Relaxed structures from a DFT study of Si3Ge (P-4m2) with As on 2.08% of the Si sites (7.5×10²⁰ cm⁻³); ordered alloy, periodic array of neutral dopants, site beside 2 Si and 2 Ge, at the undoped r2SCAN lattice

They can include metastable forms, forms that only their symmetry keeps from distorting, and reference structures, such as a clean host or a free molecule. Many lattices were held, and may come from another functional.

A doped cell (1 As, 16 Ge and 47 Si atoms), relaxed in r2SCAN on the undoped crystal's lattice:
64
Lattice="0 0 -10.9852 7.7711 7.7711 5.4926 7.7711 -7.7711 -5.4926" pbc="T T T"
Si 5.82 -3.879 -12.392
Si 9.714 -3.828 -12.35
Ge 7.752 -3.892 -10.98
Ge 3.879 -0.019 -10.991
Si 7.77 -5.828 -9.574
Si 3.892 -1.951 -9.578
Si 7.776 -1.941 -9.583
Si 11.652 -1.941 -9.583
Si 7.773 1.943 -9.586
Si 11.654 1.943 -9.586
Si 5.834 -1.948 -8.239
Si 9.714 -1.941 -8.24
As 1.943 1.943 -8.239
Si 5.842 1.943 -8.224
Si 9.714 1.943 -8.238
Si 13.586 1.943 -8.224
Si 5.827 -3.89 -6.895
Si 9.714 -3.884 -6.904
Si 1.943 -0.058 -6.857
Si 5.836 -0.006 -6.9
Si 9.714 0.001 -6.899
Si 13.591 -0.006 -6.9
Si 5.836 3.892 -6.9
Si 9.714 3.885 -6.899
Ge 3.886 -3.885 -5.493
Ge 7.777 -3.867 -5.498
Ge 11.65 -3.867 -5.498
Ge 3.904 0.006 -5.487
Ge 7.775 0.004 -5.493
Ge 11.653 0.004 -5.493
Ge 15.523 0.006 -5.487
Ge 3.904 3.879 -5.487
Ge 7.775 3.881 -5.493
Ge 11.653 3.881 -5.493
Ge 7.777 7.752 -5.498
Si 7.713 -5.828 -4.128
Si 3.881 -1.944 -4.09
Si 7.765 -1.935 -4.086
Si 11.663 -1.935 -4.086
Si 3.887 1.943 -4.081
Si 7.772 1.943 -4.086
Si 11.656 1.943 -4.086
Si 7.765 5.82 -4.086
Si 9.714 -1.929 -2.761
Si 9.714 5.815 -2.761
Si 5.823 -1.937 -2.746
Si 1.943 1.943 -2.746
Si 5.83 1.943 -2.745
Si 9.714 1.943 -2.747
Si 13.597 1.943 -2.745
Si 5.823 5.823 -2.746
Si 1.943 -0.002 -1.412
Si 5.83 0.005 -1.403
Si 9.714 0.002 -1.4
Si 13.598 0.005 -1.403
Si 5.83 3.881 -1.403
Si 9.714 3.883 -1.4
Ge 7.77 -0.001 0
Ge 11.657 -0.001 0
Ge 7.77 3.886 0
Si 3.944 1.943 1.364
Si 7.776 5.827 1.403
Si 5.834 5.834 2.746
Si 9.714 5.826 2.745

A doped cell (1 As, 16 Ge and 47 Si atoms), relaxed in r2SCAN on the undoped crystal's lattice:
64
Lattice="0 0 -10.9852 7.7711 7.7711 5.4926 7.7711 -7.7711 -5.4926" pbc="T T T"
As 7.772 -5.825 -15.08
Si 5.835 -3.87 -12.386
Si 9.71 -3.87 -12.387
Ge 7.773 -3.881 -10.981
Ge 11.649 -0.003 -10.985
Si 7.772 -5.826 -9.584
Si 3.889 -1.944 -9.583
Si 7.772 -1.939 -9.58
Si 11.655 -1.944 -9.582
Si 3.897 1.944 -9.594
Si 7.772 1.945 -9.583
Si 11.648 1.944 -9.594
Si 5.828 -5.826 -8.248
Si 1.95 -1.945 -8.24
Si 5.831 -1.937 -8.241
Si 9.712 -1.938 -8.241
Si 13.595 -1.945 -8.239
Si 1.995 1.944 -8.204
Si 5.831 1.945 -8.237
Si 9.714 1.945 -8.237
Si 13.55 1.945 -8.203
Si 5.806 -3.888 -6.909
Si 9.738 -3.888 -6.91
Si 1.941 -0.011 -6.892
Si 5.828 0.002 -6.899
Si 9.715 0.002 -6.899
Si 13.604 -0.011 -6.892
Si 5.828 3.888 -6.9
Si 9.715 3.889 -6.901
Ge 7.773 -3.805 -5.546
Ge 0.002 0 -5.489
Ge 3.889 0.007 -5.494
Ge 7.771 0.007 -5.497
Ge 11.654 0.008 -5.495
Ge 3.889 3.885 -5.496
Ge 7.772 3.885 -5.5
Ge 11.655 3.885 -5.497
Si 3.884 -1.938 -4.091
Si 7.772 -1.922 -4.07
Si 11.661 -1.937 -4.091
Si 3.889 1.947 -4.091
Si 7.772 1.946 -4.086
Si 11.656 1.947 -4.091
Si 7.772 5.813 -4.071
Si 1.945 1.945 -2.756
Si 5.823 -1.935 -2.747
Si 9.722 -1.936 -2.748
Si 5.829 1.945 -2.747
Si 9.716 1.945 -2.748
Si 1.966 0.007 -1.418
Si 5.834 0.005 -1.406
Si 9.711 0.005 -1.407
Si 13.577 0.007 -1.417
Si 5.834 3.886 -1.406
Si 9.712 3.885 -1.406
Ge 3.894 -0.002 -0.001
Ge 7.773 0.002 0
Ge 3.895 3.891 0
Ge 7.773 3.887 -0.001
Ge 11.65 3.89 0
Si 7.772 5.828 1.403
Si 5.832 5.827 2.744
Si 9.712 5.828 2.743
Ge 7.771 7.697 5.439
